Relaxed surfaces of GdZrNi2As2 (P-3m1)

Miller indices refer to the conventional cell with roughly a = 4.0 Å, c = 7.4 Å. A slab's termination, or an adsorbate's site, needn't be the most stable one. Unless it was free, the lattice is the bulk crystal's, which may come from another functional.

A (01-12) slab (10 As, 5 Gd, 10 Ni and 5 Zr atoms, net moment 37.3 μB), relaxed in r2SCAN:
30
Lattice="3.9464 0 0 0 10.2803 0 0 0 26.7625" pbc="T T F"
Ni 1.973 2.172 8.043
As 0 7.103 8.05
Gd 0 0.006 8.329
As 0 3.174 8.34
Zr 1.973 5.214 8.461
Ni 1.973 7.97 8.793
Ni 0 4.584 10.246
As 1.973 9.528 10.461
Gd 1.973 2.274 10.742
Zr 0 7.449 10.909
As 1.973 5.257 11.248
Ni 0 10.225 11.355
Ni 1.973 6.93 12.801
As 0 1.563 12.953
Gd 0 4.545 13.381
Zr 1.973 9.685 13.381
As 0 7.527 13.809
Ni 1.973 2.16 13.961
Ni 0 9.145 15.408
As 1.973 3.833 15.515
Zr 0 1.64 15.854
Gd 1.973 6.816 16.02
As 1.973 9.842 16.301
Ni 0 4.506 16.517
Ni 1.973 1.12 17.969
Zr 1.973 3.875 18.301
As 0 5.915 18.423
Gd 0 9.083 18.433
As 0 1.987 18.713
Ni 1.973 6.917 18.72

A (10-12) slab (10 As, 5 Gd, 10 Ni and 5 Zr atoms, net moment 36.3 μB), relaxed in r2SCAN:
30
Lattice="3.9464 0 0 0 10.2803 0 0 0 26.5184" pbc="T T F"
As 1.973 3.478 7.705
Gd 0 5.613 8.139
Ni 0 8.992 8.101
As 1.973 7.878 8.329
Zr 1.973 0.573 8.425
Ni 0 2.559 8.442
As 0 1.286 10.346
Ni 1.973 6.628 10.33
Zr 0 8.629 10.592
Gd 1.973 3.5 10.715
Ni 1.973 0.329 10.993
As 0 5.754 11.132
As 1.973 9.189 12.781
Ni 0 4.352 12.958
Gd 0 1.191 13.259
Zr 1.973 6.331 13.259
Ni 0 8.31 13.56
As 1.973 3.473 13.737
As 0 6.908 15.386
Ni 1.973 2.053 15.526
Gd 1.973 9.162 15.804
Zr 0 4.033 15.926
As 0 1.095 16.172
Ni 1.973 6.034 16.189
Zr 1.973 1.808 18.093
Ni 0 10.103 18.076
As 1.973 4.784 18.189
Ni 0 3.67 18.417
Gd 0 7.049 18.379
As 1.973 9.184 18.813

A (10-11) slab (16 As, 8 Gd, 16 Ni and 8 Zr atoms, net moment 57.2 μB), relaxed in r2SCAN:
48
Lattice="3.9464 0 0 0 16.8099 0 0 0 27.8694" pbc="T T F"
Ni 1.973 1.601 8.241
Zr 0 3.293 8.167
As 0 0.51 8.59
Ni 0 10.845 8.942
As 1.973 9.605 9.189
Gd 1.973 15.241 9.16
As 1.973 5.075 9.295
Gd 0 7.365 9.432
As 0 13.125 9.403
Ni 1.973 12.198 10.333
Ni 0 4.24 10.383
Zr 1.973 2.138 10.659
Ni 0 0.065 10.913
Ni 1.973 8.532 11.312
Zr 0 10.438 11.304
As 1.973 16.294 11.928
Gd 1.973 5.641 12.331
As 0 7.865 12.334
Gd 0 13.962 12.252
As 0 3.435 12.532
As 1.973 11.808 12.75
Ni 1.973 2.748 13.407
Zr 0 0.749 13.696
Ni 0 11.202 13.809
Ni 1.973 15.47 14.06
Zr 1.973 9.112 14.174
Ni 0 7.114 14.463
As 0 14.864 15.119
As 1.973 6.426 15.338
As 1.973 1.996 15.535
Gd 0 4.221 15.538
Gd 1.973 12.709 15.617
As 0 10.378 15.941
Ni 0 1.33 16.558
Zr 1.973 16.233 16.565
Ni 1.973 9.797 16.956
Zr 0 7.723 17.21
Ni 1.973 5.622 17.486
Ni 0 14.474 17.536
Gd 1.973 2.496 18.437
As 1.973 13.546 18.466
As 0 4.787 18.574
As 0 0.256 18.681
Gd 0 11.43 18.71
Ni 1.973 15.827 18.927
As 1.973 9.351 19.28
Ni 0 8.261 19.629
Zr 1.973 6.569 19.703

A (10-13) slab (24 As, 12 Gd, 24 Ni and 12 Zr atoms, net moment 88 μB), relaxed in r2SCAN with the first 26 atoms held:
72
Lattice="3.9464 0 0 0 25.6192 0 0 0 27.6723" pbc="T T F"
Gd 1.973 7.339 11.787
Gd 0 20.148 11.787
Ni 1.973 10.457 12.151
Ni 0 23.267 12.151
As 0 9.436 12.687
As 1.973 22.245 12.687
Zr 0 12.376 12.812
Zr 1.973 25.185 12.812
As 1.973 2.506 12.937
As 0 15.316 12.937
Ni 0 1.484 13.473
Ni 1.973 14.294 13.473
Gd 0 4.603 13.836
Gd 1.973 17.413 13.836
Ni 0 7.722 14.2
Ni 1.973 20.532 14.2
As 1.973 6.7 14.736
As 0 19.51 14.736
Zr 1.973 9.64 14.861
Zr 0 22.45 14.861
As 1.973 12.58 14.985
As 0 25.39 14.985
Ni 0 11.558 15.521
Ni 1.973 24.368 15.521
Gd 1.973 1.868 15.885
Gd 0 14.677 15.885
Gd 0 0.582 7.89
As 0 20.974 8.745
As 1.973 2.458 8.776
Zr 1.973 5.459 8.816
As 1.973 8.183 8.753
Zr 0 18.236 8.81
As 0 15.313 8.929
Ni 0 3.714 9.078
Ni 1.973 16.634 9.149
Ni 1.973 19.871 9.406
Ni 0 7.12 9.469
Gd 0 10.039 9.794
Gd 1.973 22.819 9.751
Ni 1.973 0.316 9.905
Ni 0 13.24 10.05
As 1.973 12.096 10.504
As 0 24.887 10.549
As 0 5.277 10.916
Zr 1.973 14.806 10.947
Zr 0 2 10.994
Ni 1.973 3.986 10.992
As 1.973 18.13 10.969
Ni 0 16.852 11.058
Ni 1.973 5.164 16.615
As 0 3.886 16.703
Zr 0 7.21 16.726
Ni 0 18.03 16.681
Zr 1.973 20.016 16.678
As 1.973 16.738 16.756
As 1.973 22.748 17.123
As 0 9.92 17.168
Ni 1.973 8.775 17.622
Ni 0 21.7 17.767
Gd 1.973 11.977 17.878
Gd 0 24.816 17.922
Ni 1.973 14.895 18.204
Ni 0 2.145 18.266
Ni 0 5.381 18.524
Ni 1.973 18.301 18.595
As 1.973 6.702 18.744
As 1.973 1.042 18.927
Zr 1.973 3.779 18.862
As 0 13.833 18.919
Zr 0 16.557 18.856
As 0 19.558 18.896
Gd 1.973 21.433 19.782

A (11-22) slab (12 As, 6 Gd, 12 Ni and 6 Zr atoms, net moment 44.5 μB), relaxed in r2SCAN:
36
Lattice="6.8353 0 0 0 8.6335 0 0 0 25.8573" pbc="T T F"
As 0.991 1.281 7.821
Gd 6.777 7.224 8.554
Ni 5.72 2.072 8.652
Zr 3.141 2.503 8.797
As 5.453 4.4 8.924
As 4.527 0.125 9.428
Ni 0.816 3.705 9.36
Ni 2.224 0.09 9.489
Gd 3.394 5.972 10.243
Zr 0.157 1.47 10.658
Ni 4.701 3.131 10.883
As 2.339 3.367 11.211
As 1.138 7.575 11.172
Ni 5.677 7.837 11.241
Gd 6.79 4.977 11.916
Zr 3.417 0.696 12.083
Ni 1.163 2.301 12.877
As 5.672 2.435 12.944
As 4.581 6.714 12.913
Ni 2.254 6.849 12.98
Zr 0.001 8.453 13.774
Gd 3.463 4.172 13.941
Ni 4.575 1.313 14.616
As 1.079 5.782 14.646
As 2.28 1.574 14.685
Ni 5.552 6.019 14.974
Zr 3.261 7.68 15.199
Gd 0.024 3.178 15.615
Ni 1.194 0.426 16.368
As 5.726 0.391 16.43
Ni 2.602 5.445 16.497
As 4.8 4.75 16.934
Zr 0.276 6.647 17.06
Ni 4.533 7.077 17.205
Gd 3.476 1.925 17.304
As 2.426 7.868 18.036

A (10-13) slab (12 As, 6 Gd, 12 Ni and 6 Zr atoms, net moment 44 μB), relaxed in r2SCAN with the first 14 atoms held:
36
Lattice="3.9464 0 0 1.9732 12.8096 0 0 0 27.3087" pbc="T T F"
Ni 1.973 4.22 11.424
Gd 1.973 7.339 11.787
Ni 1.973 10.457 12.151
As 3.946 9.436 12.687
Zr 3.946 12.376 12.812
As 1.973 2.506 12.937
Ni 3.946 1.484 13.473
Gd 3.946 4.603 13.836
Ni 3.946 7.722 14.2
As 1.973 6.7 14.736
Zr 1.973 9.64 14.861
As 1.973 12.58 14.985
Ni 3.946 11.558 15.521
Gd 1.973 1.868 15.885
Gd 3.946 0.393 7.886
As 1.973 2.343 8.529
Ni 3.946 3.589 8.826
Zr 1.973 5.303 8.834
As 1.973 8.093 8.782
Ni 3.946 7.069 9.458
Gd 3.946 10.03 9.714
Ni 1.973 0.441 10.048
As 1.973 12.11 10.574
As 3.946 5.149 10.795
Zr 3.946 2.117 10.929
Ni 1.973 5.172 16.61
As 3.946 3.89 16.696
Zr 3.946 7.228 16.73
As 3.946 9.935 17.181
Ni 1.973 8.783 17.624
Gd 1.973 11.999 17.88
Ni 3.946 2.149 18.247
Ni 3.946 5.39 18.512
As 1.973 6.705 18.744
As 1.973 1.042 18.909
Zr 1.973 3.78 18.854

A (11-24) slab (16 As, 8 Gd, 16 Ni and 8 Zr atoms, net moment 59.7 μB), relaxed in r2SCAN:
48
Lattice="6.8353 0 0 0 11.0117 0 0 0 25.3571" pbc="T T F"
As 5.655 2.636 7.67
Gd 6.776 5.464 8.001
As 0.887 8.379 7.962
Zr 0.165 0.069 8.063
Ni 1.068 2.673 8.053
Ni 4.7 0.768 8.844
Ni 5.574 9.067 8.971
As 2.438 1.13 9.068
Gd 3.447 3.942 9.147
As 4.482 6.892 9.23
Ni 2.166 6.908 9.314
Zr 3.082 9.4 9.354
Gd 0.01 2.548 10.549
Ni 1.158 10.791 10.542
As 1.146 5.319 10.645
As 5.705 10.765 10.636
Ni 5.665 5.524 10.721
Zr 0.085 7.899 10.831
Ni 4.569 9.158 11.789
Gd 3.417 1.125 11.942
As 4.58 3.898 11.935
Zr 3.394 6.595 12.007
As 2.281 9.352 12.013
Ni 2.288 3.996 12.081
As 1.136 2.469 13.344
Ni 1.129 7.825 13.276
Zr 0.023 5.226 13.35
As 5.673 7.923 13.422
Gd 0.001 10.696 13.415
Ni 5.684 2.663 13.568
Zr 3.332 3.922 14.526
Ni 4.588 6.296 14.636
As 4.548 1.056 14.721
As 2.272 6.502 14.712
Ni 2.26 1.03 14.815
Gd 3.408 9.273 14.808
Zr 0.335 2.421 16.003
Ni 1.252 4.912 16.043
As 5.77 4.929 16.127
Gd 6.806 7.879 16.21
As 0.98 10.691 16.289
Ni 4.679 2.754 16.386
Ni 5.553 0.041 16.513
Zr 3.253 0.74 17.294
Ni 2.349 9.148 17.304
As 2.531 3.442 17.395
Gd 3.477 6.357 17.356
As 4.597 9.185 17.687

A (0001) slab (4 As, 2 Gd, 4 Ni and 2 Zr atoms, net moment 15.7 μB), relaxed in r2SCAN with the first 5 atoms held:
12
Lattice="3.9464 0 0 -1.9732 3.4176 0 0 0 28.7603" pbc="T T F"
As 0 2.278 11.414
Gd 0 0 13.392
As 1.973 1.139 15.369
Ni 0 2.278 15.552
Zr 0 0 17.231
Ni 0 2.278 7.847
As 1.973 1.139 7.968
Zr 0 0 9.528
Ni 1.973 1.139 11.02
Ni 1.973 1.139 18.965
As 0 2.278 19.086
Gd 0 0 21.001

A (10-14) slab (14 As, 7 Gd, 14 Ni and 7 Zr atoms, net moment 52.8 μB), relaxed in r2SCAN with the first 17 atoms held:
42
Lattice="3.9464 0 0 0 15.6795 0 0 0 28.0018" pbc="T T F"
Ni 0 12.765 11.805
Ni 1.973 3.696 11.943
As 1.973 11.682 12.203
Gd 1.973 6.74 12.711
Zr 1.973 14.58 12.711
As 1.973 1.799 13.219
Ni 1.973 9.785 13.479
Ni 0 0.716 13.617
As 0 8.702 13.877
Gd 0 3.761 14.385
Zr 0 11.6 14.385
As 0 14.499 14.893
Ni 0 6.805 15.153
Ni 1.973 13.416 15.291
As 1.973 5.722 15.551
Gd 1.973 0.781 16.059
Zr 1.973 8.621 16.059
Gd 0 15.67 7.88
As 1.973 1.998 8.544
Ni 0 3.127 8.746
Gd 1.973 12.857 9.44
Zr 1.973 4.768 9.605
As 1.973 7.752 9.879
Ni 1.973 0.141 10.062
Ni 0 6.642 10.268
As 0 14.733 10.598
Zr 0 1.967 10.99
Gd 0 9.623 10.972
As 0 4.811 11.659
As 1.973 11.506 16.565
Ni 0 10.452 16.913
As 0 2.666 17.138
Ni 1.973 3.954 17.205
Zr 0 5.98 17.612
Gd 0 13.466 17.673
As 0 8.623 18.237
Ni 0 0.733 18.462
Ni 1.973 7.395 18.635
As 1.973 15.205 18.893
Ni 0 3.894 19.139
Zr 1.973 2.267 19.257
As 1.973 5.18 19.529

A (01-13) slab (24 As, 12 Gd, 24 Ni and 12 Zr atoms, net moment 89.7 μB), relaxed in r2SCAN:
72
Lattice="7.8927 0 0 -1.9732 12.8096 0 0 0 27.6723" pbc="T T F"
As 5.92 9.587 7.918
Gd 5.923 12.455 7.927
As 1.973 9.418 8.441
Ni -0.034 10.539 8.787
Ni 3.98 10.537 8.783
Zr -0.136 7.773 8.893
Zr 4.082 7.768 8.899
Ni 0.015 4.789 9.044
Ni 3.93 4.8 9.083
As 1.969 5.833 9.19
As 5.923 5.755 9.19
Gd 1.957 2.801 9.788
Gd 5.936 2.783 9.79
As 0.066 12.601 9.842
As 3.879 12.598 9.836
Ni 1.973 7.857 10.514
Ni 0 0.466 10.753
Ni 3.946 0.569 10.813
Ni 5.919 7.549 10.8
Zr 5.918 10.549 10.812
Zr 1.972 10.687 10.879
As -0.012 8.443 11.63
As 3.958 8.446 11.635
Gd 0.018 5.443 11.71
Gd 3.926 5.449 11.716
As 0.004 2.401 12.022
As 3.945 2.438 12.08
Zr 1.969 0.412 12.799
Zr 5.927 0.398 12.781
Ni 1.959 3.291 12.799
Ni 5.935 3.275 12.789
Ni 0 10.421 12.774
Ni 3.947 10.43 12.779
As 1.969 11.206 13.69
As 5.925 11.2 13.652
Gd 1.971 8.224 13.796
Gd 5.921 8.189 13.876
As 1.968 5.214 14.02
As 5.924 5.207 13.982
Ni 0.014 0.312 14.873
Ni 3.931 0.329 14.884
Zr 0.004 3.192 14.873
Zr 3.939 3.206 14.891
Ni 0 5.992 14.898
Ni 3.946 5.984 14.893
As 5.921 1.165 15.592
As 1.969 1.202 15.651
As 0.012 7.97 16.042
As 3.934 7.967 16.038
Gd -0.018 10.97 15.962
Gd 3.967 10.964 15.956
Zr 5.921 5.727 16.793
Ni 5.92 3.035 16.859
Ni 1.973 3.137 16.92
Zr 1.975 5.864 16.861
Ni 1.974 8.864 16.872
Ni 5.919 8.556 17.158
As -0.066 3.812 17.831
As 4.013 3.815 17.837
Gd 0.016 0.803 17.884
Gd 3.929 0.82 17.882
As 5.924 10.58 18.482
As 1.97 10.658 18.482
Ni -0.015 11.624 18.628
Ni 3.963 11.613 18.589
Zr 0.136 8.64 18.779
Zr 3.811 8.645 18.773
Ni 0.034 5.874 18.885
Ni 3.913 5.877 18.889
As 5.92 6.995 19.231
Gd 1.97 3.958 19.746
As 1.973 6.826 19.755
